Relaxed structures from a DFT study of an O dangling bond (backed by one Ge) near the interface of GeO2 on Ge(001)

They can include metastable forms and reference structures, such as a clean host or a free molecule. Learned potentials proposed many of the starting structures, and made any amorphous part.

A periodic cell (Ge248H11O126, net moment 1 μB), relaxed in HSE06:
385
Lattice="11.3532 11.3532 0 -11.3532 11.3532 0 0.4811 -0.3806 28.5721" pbc="T T T"
H -7.019 9.298 0.063
H 4.336 9.301 0.068
O -6.345 16.2 0.14
O 5.013 16.188 0.137
O -5.539 11.893 0.577
O 5.804 11.904 0.58
O -2.772 8.238 0.812
O -8.191 14.185 0.847
O 3.157 14.183 0.848
O -2.775 19.593 0.813
H -0.191 5.44 1.031
H -0.187 16.793 1.039
Ge 2.025 7.422 1.29
Ge -1.585 9.474 1.327
Ge -4.147 12.713 1.321
Ge 7.202 12.716 1.322
Ge 2.02 18.78 1.291
Ge -1.59 20.832 1.32
Ge -9.381 13.008 1.448
Ge -1.165 4.371 1.532
Ge -7.493 9.167 1.494
Ge 3.86 9.165 1.498
Ge 1.968 13.006 1.452
Ge -7.076 15.387 1.526
Ge 4.274 15.384 1.526
Ge -1.166 15.724 1.532
Ge -3.898 7.115 1.659
Ge -3.898 18.468 1.661
Ge 0.195 8.385 2.668
Ge -8.303 11.175 2.714
Ge -2.746 11.194 2.66
Ge 3.05 11.174 2.717
Ge 8.604 11.196 2.659
Ge 0.191 19.744 2.667
Ge 0.173 2.75 2.756
Ge 2.936 5.638 2.761
Ge -5.446 14.133 2.836
Ge 0.171 14.104 2.758
Ge 5.904 14.133 2.839
Ge 2.933 16.992 2.758
Ge -5.618 8.359 2.862
Ge 5.736 8.359 2.864
Ge -2.615 5.591 3.029
Ge -2.614 16.945 3.03
Ge -1.281 12.614 4.093
Ge 10.071 12.615 4.091
Ge 1.542 4.195 4.195
Ge -9.836 9.878 4.152
Ge -4.168 9.865 4.172
Ge 1.518 9.875 4.153
Ge 7.185 9.866 4.175
Ge -6.865 12.603 4.164
Ge 4.486 12.601 4.168
Ge 1.542 15.548 4.196
Ge -4.098 4.162 4.317
Ge 4.397 6.911 4.28
Ge -1.14 7.036 4.273
Ge -4.097 15.514 4.316
Ge 4.395 18.263 4.277
Ge -1.141 18.392 4.272
Ge -8.336 14.078 5.535
Ge 3.016 14.078 5.537
Ge -2.643 2.687 5.606
Ge -8.395 8.422 5.584
Ge 2.959 8.421 5.587
Ge -2.681 8.455 5.57
Ge 0.109 11.253 5.596
Ge -2.642 14.04 5.605
Ge -2.681 19.809 5.572
Ge 0.108 22.608 5.597
Ge 0.199 5.579 5.695
Ge -5.501 11.251 5.668
Ge 5.852 11.252 5.671
Ge -5.541 16.897 5.712
Ge 0.199 16.934 5.693
Ge 5.811 16.898 5.711
Ge -1.252 4.133 7.037
Ge -4.084 7.022 7.01
Ge -6.955 9.818 7.021
Ge -1.293 9.845 7.043
Ge 4.399 9.817 7.024
Ge 10.06 9.846 7.044
Ge -9.787 12.686 6.967
Ge 1.566 12.684 6.968
Ge -1.251 15.487 7.036
Ge -4.085 18.375 7.012
Ge 1.606 7.003 7.078
Ge -4.067 12.661 7.06
Ge 7.287 12.662 7.062
Ge -6.961 15.455 7.064
Ge 4.392 15.455 7.064
Ge 1.606 18.358 7.077
Ge 0.18 2.726 8.449
Ge -2.686 5.581 8.416
Ge -5.512 8.414 8.446
Ge 0.137 8.411 8.45
Ge 5.841 8.413 8.448
Ge -8.38 11.262 8.399
Ge 2.973 11.261 8.401
Ge 0.18 14.079 8.447
Ge -2.685 16.933 8.416
Ge 0.138 19.764 8.45
Ge 3.007 5.56 8.489
Ge -2.677 11.25 8.501
Ge 8.676 11.251 8.504
Ge -5.51 14.066 8.464
Ge 5.844 14.066 8.466
Ge 3.007 16.914 8.488
Ge -4.097 4.179 9.841
Ge -9.772 9.836 9.829
Ge 1.58 9.834 9.831
Ge -6.964 12.653 9.845
Ge 4.388 12.653 9.846
Ge -4.098 15.531 9.839
Ge -1.23 1.319 9.89
Ge 1.576 4.138 9.898
Ge -6.906 6.986 9.881
Ge -1.283 6.98 9.862
Ge 4.446 6.985 9.882
Ge -4.117 9.828 9.898
Ge 7.236 9.829 9.9
Ge -1.23 12.671 9.887
Ge 1.576 15.491 9.896
Ge -1.283 18.333 9.862
Ge -2.658 2.79 11.25
Ge -2.658 14.142 11.248
Ge 0.194 -0.129 11.284
Ge 3.015 2.715 11.311
Ge 5.843 5.549 11.302
Ge -5.51 5.551 11.302
Ge 0.137 5.568 11.285
Ge -8.341 8.438 11.257
Ge -2.692 8.393 11.305
Ge 3.011 8.436 11.26
Ge 8.661 8.394 11.305
Ge -5.581 11.242 11.283
Ge 0.192 11.223 11.283
Ge 5.771 11.242 11.284
Ge 3.015 14.07 11.311
Ge 0.138 16.92 11.283
Ge 1.589 7.003 12.637
Ge -4.154 12.745 12.574
Ge 7.197 12.747 12.573
Ge 1.59 18.358 12.632
Ge 1.623 1.254 12.722
Ge 4.421 4.148 12.74
Ge -1.256 4.163 12.743
Ge -4.122 6.973 12.727
Ge 7.231 6.973 12.725
Ge -1.222 9.802 12.689
Ge 10.131 9.803 12.688
Ge 1.624 12.606 12.719
Ge -1.257 15.514 12.74
Ge 4.422 15.504 12.74
Ge -6.979 9.839 12.762
Ge 4.373 9.838 12.763
Ge -2.73 11.318 13.889
Ge 8.622 11.318 13.885
Ge 0.215 2.689 14.085
Ge 2.961 5.6 14.095
Ge -5.58 8.373 14.145
Ge 0.234 8.379 14.127
Ge 5.772 8.37 14.144
Ge 0.215 14.04 14.08
Ge -5.503 14.068 14.146
Ge 5.85 14.07 14.146
Ge 2.964 16.961 14.09
Ge 0.235 19.73 14.122
Ge -2.685 5.6 14.16
Ge -2.685 16.953 14.156
Ge -8.365 11.237 14.278
Ge 2.988 11.238 14.278
Ge -4.055 9.869 15.312
Ge 7.298 9.867 15.305
Ge -1.295 12.611 15.368
Ge 10.054 12.612 15.365
Ge 1.614 4.121 15.502
Ge 1.616 15.478 15.489
Ge -1.183 18.32 15.546
Ge -4.102 4.166 15.563
Ge -1.185 6.969 15.551
Ge 4.266 7.028 15.617
Ge 4.514 12.621 15.65
Ge -4.102 15.52 15.561
Ge 4.268 18.388 15.618
Ge 1.549 9.776 15.72
Ge -6.84 12.621 15.651
Ge 1.548 21.127 15.716
Ge 9.158 8.948 16.551
Ge -2.195 8.952 16.559
Ge -0.468 10.777 16.717
Ge 10.882 10.774 16.706
Ge -2.415 2.886 16.786
Ge -2.413 14.242 16.782
Ge 3.328 3.036 16.925
Ge -0.018 5.273 16.89
Ge 5.633 5.459 16.878
Ge -5.334 11.138 16.907
Ge 6.021 11.134 16.9
Ge 3.327 14.396 16.912
Ge -0.014 16.624 16.883
Ge 5.634 16.816 16.877
O -1.265 4.099 17.309
Ge 2.944 8.4 17.278
O -1.265 15.456 17.305
Ge 2.944 19.758 17.279
O 4.485 4.254 17.507
O 4.485 15.611 17.501
H -4.438 11.989 17.807
H 6.918 11.982 17.802
H 0.577 5.643 18.228
O -4.966 6.415 18.176
O 6.389 6.413 18.172
O -2.931 8.803 18.171
O 8.424 8.793 18.163
H 0.585 16.995 18.219
O -0.523 11.495 18.349
O 10.831 11.495 18.338
O -2.898 13.519 18.325
O 8.457 13.514 18.331
O 2.565 2.442 18.408
Ge -6.659 9.731 18.397
Ge 4.702 9.721 18.387
O 2.541 13.817 18.386
O 2.088 7.428 18.564
O 2.095 18.778 18.564
O -0.671 7.486 19.35
O -7.393 11.076 19.285
O 3.969 11.068 19.267
O -0.666 18.831 19.343
O -5.84 8.726 19.61
O 5.523 8.724 19.605
O -4.6 15.26 19.573
O 6.752 15.256 19.572
Ge -4.99 7.21 19.733
Ge 6.366 7.205 19.73
Ge -2.15 8.388 19.667
O 1.107 9.713 19.682
Ge -2.148 19.73 19.658
O 1.108 21.062 19.672
Ge 0.964 7.982 19.797
Ge -3.102 14.373 19.824
Ge 8.25 14.369 19.827
Ge 0.967 19.33 19.794
Ge -0.263 10.776 19.905
Ge 11.088 10.766 19.888
Ge 2.631 2.955 20.07
Ge 2.621 14.308 20.054
O -1.709 3.985 20.185
O -1.708 15.342 20.184
O 3.866 4.156 20.291
O 3.861 15.506 20.281
O 1.127 3.727 20.449
O -3.394 7.462 20.437
O 7.964 7.451 20.431
O -1.631 9.841 20.494
O 9.722 9.833 20.481
O 1.128 15.093 20.452
Ge -5.834 15.761 20.727
Ge 5.513 15.759 20.715
O -5.711 6.131 20.917
O 5.644 6.134 20.919
Ge -7.359 11.58 20.938
Ge 3.984 11.576 20.92
O 0.171 0.677 20.967
O 0.185 12.043 20.972
O -8.441 12.935 21.112
O 2.893 12.918 21.062
O -3.308 13.259 21.145
O 8.038 13.265 21.157
Ge -0.379 3.874 21.301
O 5.604 12.058 21.344
Ge -0.38 15.229 21.303
O -5.738 12.054 21.359
O 1.248 7.557 21.463
O 1.248 18.914 21.462
O -7.828 10.236 21.928
O 3.518 10.233 21.911
O -0.425 5.39 22.106
Ge -4.759 13.273 22.118
Ge 6.577 13.27 22.116
O -0.429 16.749 22.106
O -5.447 14.875 22.176
O 5.891 14.878 22.175
Ge -0.15 1.049 22.634
O -0.644 2.711 22.564
O -5.664 8.397 22.588
O 5.698 8.426 22.59
Ge -0.076 12.427 22.649
O -0.643 14.067 22.566
Ge 0.442 6.715 22.778
Ge 0.44 18.072 22.776
Ge -6.906 9.493 23.2
Ge 4.43 9.496 23.194
O 10.016 11.313 23.23
O -1.229 11.305 23.259
O 3.332 2.764 23.531
O -0.899 7.529 23.601
O 3.417 14.229 23.645
O -0.891 18.892 23.607
O 1.214 0.919 23.72
O -3.642 6.408 23.7
O 1.325 12.351 23.684
O -4.342 12.881 23.745
O 6.979 12.884 23.749
O -3.635 17.79 23.696
Ge -5.228 7.16 23.771
Ge 6.128 7.182 23.769
O 1.721 6.26 23.874
O 1.726 17.62 23.869
O 4.692 6.159 23.95
H 3.935 14.93 24.049
O 4.681 17.491 23.973
O -8.094 8.621 24.13
O 3.245 8.614 24.115
O -6.284 10.814 24.154
O 5.037 10.822 24.155
Ge 3.206 6.921 24.544
Ge 2.041 2.176 24.598
Ge -2.108 6.707 24.594
O -3.401 10.374 24.619
Ge 2.114 13.603 24.607
Ge -2.108 18.077 24.598
Ge 3.198 18.286 24.555
O 7.917 10.373 24.653
Ge -4.762 11.464 24.653
Ge 6.557 11.467 24.661
O 0.995 3.523 24.904
Ge -1.797 11.064 24.896
Ge 9.522 11.068 24.895
O 0.983 14.891 24.902
O -1.302 5.239 25.104
O -1.31 16.607 25.113
O -5.302 8.215 25.173
O 6.045 8.228 25.178
O -0.889 9.769 25.606
O 10.481 9.796 25.578
H -1.806 12.333 25.723
H 9.533 12.342 25.714
Ge -0.115 4.304 25.984
O -2.618 7.603 26.017
O -8.552 12.857 26.008
O 2.804 12.887 26.038
Ge -0.123 15.664 25.983
O -2.617 18.982 26.017
O 3.087 6.692 26.274
O -4.914 12.019 26.301
O 6.407 12.033 26.305
O 3.076 18.04 26.281
Ge -4.249 7.999 26.527
Ge 7.101 8.014 26.529
O -9.654 10.204 26.489
O 1.688 10.227 26.472
O -0.976 3.012 26.799
O -0.983 14.37 26.798
O 0.494 7.746 26.941
Ge 0.19 9.453 26.908
O 0.478 19.1 26.925
Ge 0.181 20.808 26.897
Ge -8.683 11.505 27.086
Ge 2.661 11.518 27.087
O 0.85 5.113 27.201
O 0.84 16.47 27.208
O -4.948 6.603 27.291
O 6.411 6.615 27.295
Ge 1.752 6.617 27.423
Ge 1.735 17.976 27.428
O -4.447 9.442 27.487
O 6.899 9.454 27.494
O -7.142 10.779 27.46
O 4.197 10.777 27.469
Ge -5.403 10.925 27.554
Ge 5.934 10.931 27.56
O -3.239 4.341 27.675
O -3.244 15.695 27.678
Ge -1.995 3.226 28.219
Ge -1.998 14.581 28.219
Ge -4.403 5.409 28.445
O -0.508 9.91 28.446
Ge -4.405 16.768 28.445
O -0.527 21.266 28.43
O -9.55 12.017 28.508
O 1.794 12.008 28.518
O -2.734 13.014 28.554
O 8.616 13.014 28.554

A periodic cell (Ge248H11O126, charge -1), relaxed in HSE06:
385
Lattice="11.3532 11.3532 0 -11.3532 11.3532 0 0.4811 -0.3806 28.5721" pbc="T T T"
H -7.009 9.279 0.056
H 4.344 9.293 0.067
O -6.349 16.215 0.145
O 5.027 16.176 0.14
O -5.525 11.866 0.59
O 5.803 11.928 0.576
O -2.766 8.238 0.82
O -8.187 14.185 0.844
O -2.779 19.589 0.818
O 3.16 14.183 0.855
H -0.171 5.452 1.043
H -0.19 16.792 1.04
Ge 2.02 7.406 1.268
Ge -1.575 9.468 1.337
Ge -4.144 12.701 1.323
Ge 7.212 12.73 1.308
Ge 2.021 18.78 1.284
Ge -1.591 20.831 1.308
Ge -9.385 12.998 1.406
Ge -1.154 4.373 1.505
Ge -7.491 9.163 1.485
Ge 3.853 9.152 1.491
Ge 1.968 13.004 1.451
Ge -7.077 15.386 1.522
Ge 4.28 15.382 1.528
Ge -1.168 15.723 1.534
Ge -3.891 7.107 1.657
Ge -3.901 18.463 1.663
Ge 8.605 11.198 2.647
Ge 0.178 2.745 2.731
Ge 0.205 8.372 2.668
Ge -8.305 11.176 2.693
Ge -2.74 11.19 2.665
Ge 3.051 11.167 2.71
Ge 0.192 19.746 2.658
Ge 2.934 5.637 2.758
Ge -5.445 14.129 2.829
Ge 0.172 14.103 2.759
Ge 5.911 14.132 2.839
Ge 2.935 16.994 2.753
Ge -5.615 8.354 2.854
Ge 5.733 8.356 2.863
Ge -2.604 5.58 3.018
Ge -2.615 16.943 3.033
Ge -9.833 9.88 4.14
Ge -1.279 12.613 4.095
Ge 10.075 12.618 4.077
Ge 1.54 4.187 4.184
Ge -4.167 9.859 4.17
Ge 1.52 9.871 4.15
Ge 7.185 9.868 4.165
Ge -6.869 12.599 4.153
Ge 4.488 12.599 4.161
Ge 1.545 15.55 4.192
Ge -4.092 4.163 4.313
Ge 4.395 6.907 4.279
Ge -1.137 7.028 4.269
Ge -4.099 15.51 4.314
Ge 4.398 18.264 4.273
Ge -1.139 18.395 4.267
Ge -8.337 14.075 5.528
Ge 3.018 14.078 5.532
Ge -2.639 2.685 5.601
Ge -8.394 8.424 5.578
Ge -2.679 8.45 5.567
Ge 2.96 8.42 5.587
Ge 0.112 11.25 5.596
Ge -2.642 14.039 5.605
Ge -2.681 19.811 5.566
Ge 0.11 22.609 5.586
Ge 0.201 5.571 5.69
Ge -5.503 11.25 5.661
Ge 5.853 11.25 5.667
Ge -5.541 16.895 5.71
Ge 0.2 16.936 5.689
Ge 5.813 16.898 5.707
Ge -1.251 4.131 7.036
Ge -4.085 7.022 7.009
Ge -6.955 9.818 7.018
Ge -1.294 9.843 7.04
Ge 4.4 9.817 7.022
Ge 10.062 9.848 7.037
Ge -9.787 12.685 6.963
Ge 1.568 12.685 6.965
Ge -1.25 15.489 7.033
Ge -4.083 18.376 7.007
Ge 1.605 7 7.075
Ge -4.069 12.659 7.057
Ge 7.288 12.662 7.058
Ge -6.962 15.452 7.06
Ge 4.394 15.456 7.06
Ge 1.607 18.359 7.073
Ge 0.182 2.725 8.447
Ge -2.687 5.58 8.414
Ge -5.513 8.415 8.444
Ge 0.136 8.409 8.448
Ge 5.843 8.413 8.446
Ge -8.38 11.261 8.397
Ge 2.974 11.263 8.399
Ge 0.18 14.081 8.446
Ge -2.685 16.935 8.414
Ge 0.138 19.765 8.446
Ge 3.007 5.559 8.486
Ge -2.679 11.249 8.499
Ge 8.677 11.251 8.499
Ge -5.511 14.064 8.462
Ge 5.843 14.067 8.462
Ge 3.008 16.916 8.485
Ge -4.099 4.179 9.839
Ge -9.773 9.836 9.828
Ge 1.579 9.838 9.825
Ge -6.966 12.653 9.845
Ge 4.387 12.657 9.846
Ge -4.098 15.532 9.836
Ge -1.229 1.318 9.888
Ge 1.576 4.138 9.897
Ge -6.908 6.989 9.88
Ge -1.286 6.981 9.862
Ge 4.446 6.985 9.879
Ge -4.119 9.829 9.899
Ge 7.238 9.828 9.897
Ge -1.233 12.672 9.885
Ge 1.575 15.494 9.895
Ge -1.282 18.335 9.861
Ge -2.66 2.789 11.247
Ge -2.661 14.142 11.248
Ge 0.194 -0.13 11.284
Ge 3.015 2.716 11.312
Ge 5.843 5.549 11.299
Ge -5.511 5.553 11.3
Ge 0.134 5.567 11.282
Ge -8.342 8.441 11.26
Ge -2.695 8.396 11.307
Ge 3.01 8.44 11.253
Ge 8.662 8.394 11.306
Ge -5.583 11.243 11.287
Ge 0.19 11.226 11.28
Ge 5.772 11.244 11.281
Ge 3.011 14.072 11.314
Ge 0.138 16.923 11.286
Ge 1.583 7.01 12.627
Ge -4.158 12.748 12.578
Ge 7.199 12.746 12.574
Ge 1.589 18.361 12.638
Ge 1.624 1.253 12.721
Ge 4.423 4.149 12.74
Ge -1.259 4.161 12.741
Ge -4.126 6.975 12.729
Ge 7.229 6.973 12.725
Ge -1.225 9.809 12.69
Ge 10.133 9.803 12.691
Ge 1.616 12.609 12.723
Ge -1.259 15.516 12.74
Ge 4.419 15.508 12.74
Ge -6.982 9.842 12.769
Ge 4.371 9.842 12.758
Ge -2.732 11.324 13.895
Ge 8.625 11.319 13.889
Ge 0.212 2.686 14.082
Ge 2.956 5.608 14.078
Ge -5.584 8.372 14.149
Ge 0.231 8.382 14.123
Ge 5.768 8.374 14.137
Ge 0.205 14.042 14.09
Ge 5.848 14.072 14.141
Ge 2.963 16.964 14.098
Ge 0.237 19.734 14.133
Ge -2.686 5.601 14.159
Ge -5.506 14.068 14.155
Ge -2.688 16.951 14.158
Ge -8.366 11.245 14.288
Ge 2.983 11.238 14.277
Ge -4.057 9.87 15.312
Ge 7.295 9.868 15.304
Ge -1.31 12.621 15.387
Ge 10.06 12.607 15.375
Ge 1.616 4.126 15.482
Ge -1.184 6.969 15.549
Ge 1.61 15.482 15.493
Ge -1.189 18.32 15.548
Ge -4.103 4.163 15.559
Ge 4.26 7.032 15.602
Ge 4.508 12.628 15.643
Ge -4.1 15.518 15.569
Ge 4.262 18.393 15.632
Ge 1.544 9.775 15.721
Ge -6.845 12.63 15.668
Ge 1.548 21.135 15.729
Ge -2.197 8.95 16.558
Ge 9.15 8.945 16.557
Ge -0.475 10.778 16.718
Ge 10.875 10.767 16.729
Ge -2.414 2.886 16.786
Ge -2.423 14.249 16.823
Ge 3.314 3.058 16.929
Ge -0.011 5.271 16.881
Ge 5.626 5.467 16.862
Ge -5.33 11.138 16.91
Ge 6.016 11.145 16.89
Ge 3.32 14.397 16.916
Ge -0.017 16.631 16.891
Ge 5.634 16.812 16.876
O -1.268 4.107 17.296
Ge 2.946 8.399 17.276
O -1.255 15.454 17.325
Ge 2.95 19.78 17.301
O 4.473 4.279 17.503
O 4.48 15.612 17.501
H -4.422 11.992 17.795
H 6.914 11.995 17.788
O 6.382 6.465 18.119
H 0.589 5.64 18.216
O -4.944 6.394 18.171
O -2.925 8.791 18.172
O 8.415 8.791 18.166
H 0.589 17.022 18.219
O 8.458 13.513 18.325
O 2.489 2.502 18.376
Ge -6.631 9.731 18.42
Ge 4.695 9.739 18.377
O -0.538 11.494 18.35
O 10.795 11.465 18.361
O -2.921 13.538 18.363
O 2.535 13.817 18.389
O 2.106 7.419 18.564
O 2.072 18.832 18.584
O -0.655 7.476 19.325
O -7.335 11.071 19.305
O 3.956 11.08 19.258
O -0.675 18.849 19.36
O -5.811 8.703 19.61
O 5.54 8.761 19.587
O 1.111 9.705 19.639
O 6.733 15.224 19.562
O -4.613 15.322 19.575
Ge -4.971 7.185 19.732
Ge 6.34 7.216 19.698
Ge -2.135 8.366 19.662
Ge -2.173 19.724 19.67
Ge 0.974 7.975 19.793
Ge 8.247 14.361 19.828
Ge 0.948 19.366 19.827
O 1.069 21.101 19.776
Ge -0.257 10.762 19.899
Ge 11.025 10.791 19.947
Ge -3.151 14.388 19.869
Ge 2.566 2.926 20.076
Ge 2.612 14.302 20.062
O -1.733 3.999 20.186
O -1.729 15.332 20.212
O 3.869 4.045 20.289
O 3.85 15.502 20.286
O 1.095 3.769 20.435
O -3.372 7.431 20.431
O 7.938 7.421 20.414
O -1.617 9.818 20.492
O 9.666 9.824 20.509
O 1.11 15.072 20.456
Ge 5.508 15.738 20.714
Ge -5.867 15.787 20.733
O 5.525 6.172 20.838
O -5.702 6.109 20.911
Ge 3.985 11.57 20.918
O -0.003 0.75 20.988
Ge -7.421 11.605 20.96
O 0.207 12.017 20.972
O -8.677 12.79 20.952
O 2.897 12.915 21.068
O 8.034 13.248 21.148
O -3.4 13.287 21.186
Ge -0.4 3.893 21.311
O 5.606 12.046 21.338
Ge -0.394 15.209 21.318
O -5.851 12.216 21.369
O 1.242 7.594 21.469
O 1.254 18.881 21.471
O -7.801 10.211 21.919
O 3.526 10.219 21.901
O -0.452 5.447 22.051
Ge 6.583 13.253 22.116
O -0.422 16.718 22.143
Ge -4.851 13.373 22.186
O 5.888 14.859 22.173
O -5.363 15.035 22.213
O -0.682 2.768 22.593
O -5.652 8.377 22.593
O 5.72 8.426 22.594
O -0.653 14.031 22.566
Ge -0.164 1.104 22.699
Ge -0.059 12.401 22.65
Ge 0.438 6.726 22.777
Ge 0.449 18.052 22.791
Ge -6.888 9.485 23.202
Ge 4.438 9.484 23.188
O -1.186 11.258 23.264
O 9.946 11.395 23.266
O -7.867 14.044 23.423
O -0.893 7.534 23.625
O 3.417 14.25 23.648
O -0.876 18.884 23.618
O -3.628 6.387 23.709
O 1.352 12.348 23.674
O 6.979 12.868 23.748
O -3.619 17.805 23.712
O 1.163 0.922 23.777
Ge -5.211 7.145 23.778
Ge 6.139 7.188 23.785
O -4.375 12.927 23.779
O 4.713 6.161 23.95
O 1.72 6.265 23.862
O 1.74 17.604 23.881
O 4.694 17.477 23.986
O -8.082 8.609 24.125
O 3.257 8.598 24.107
O 5.044 10.814 24.145
H 3.936 14.949 24.056
O -6.271 10.79 24.17
Ge 2.26 2.208 24.419
Ge 3.214 6.898 24.529
Ge -2.087 6.672 24.607
O -3.41 10.409 24.603
Ge 2.12 13.606 24.605
Ge -2.097 18.086 24.616
Ge 3.212 18.28 24.56
O 7.924 10.366 24.711
Ge -4.777 11.496 24.666
Ge 6.564 11.453 24.666
O 1.074 3.491 24.86
Ge -1.801 11.069 24.892
Ge 9.535 11.083 24.931
O 0.966 14.874 24.896
O -1.265 5.212 25.09
O -1.309 16.614 25.144
O -5.288 8.201 25.176
O 6.053 8.239 25.19
O 10.528 9.798 25.553
O -0.936 9.772 25.654
H -1.787 12.358 25.688
H 9.528 12.309 25.818
Ge -0.04 4.239 25.912
O -2.612 7.565 26.032
O -8.55 12.82 25.959
O 2.813 12.893 26.038
Ge -0.118 15.658 25.992
O -2.604 19 26.032
O 3.088 6.696 26.264
O -4.9 12.018 26.325
O 6.374 12.038 26.302
O 3.079 18.044 26.288
Ge -4.238 7.99 26.532
Ge 7.113 8.031 26.537
O 1.667 10.25 26.456
O -9.593 10.105 26.556
O -0.958 2.996 26.767
O -0.979 14.366 26.809
Ge 0.186 9.454 26.916
O 0.446 19.069 26.945
Ge 0.196 20.791 26.891
O 0.499 7.751 26.951
Ge -8.678 11.507 27.032
Ge 2.655 11.523 27.084
O 0.839 5.099 27.183
O 0.866 16.446 27.211
O -4.955 6.605 27.306
O 6.426 6.626 27.299
Ge 1.743 6.59 27.394
Ge 1.732 17.972 27.425
O -4.439 9.434 27.489
O 6.891 9.463 27.513
O -7.141 10.778 27.494
O 4.182 10.777 27.49
Ge -5.409 10.914 27.559
Ge 5.923 10.94 27.563
O -3.233 4.342 27.655
O -3.247 15.688 27.686
Ge -1.968 3.236 28.175
Ge -1.999 14.576 28.224
Ge -4.391 5.401 28.438
Ge -4.404 16.77 28.442
O -0.548 21.256 28.412
O -0.481 9.91 28.47
O -9.548 12.006 28.477
O 1.788 12.021 28.515
O -2.726 13.006 28.562
O 8.633 13.031 28.551
